Relaxed crystal structures

TcAl (P4/mmm), relaxed in r2SCAN:
{"group": "P4/mmm", "cell": {"a": 2.964, "c": 3.238}, "sites": [["Tc", "1a", 0, 0, 0], ["Al", "1d", 0.5, 0.5, 0.5]]}
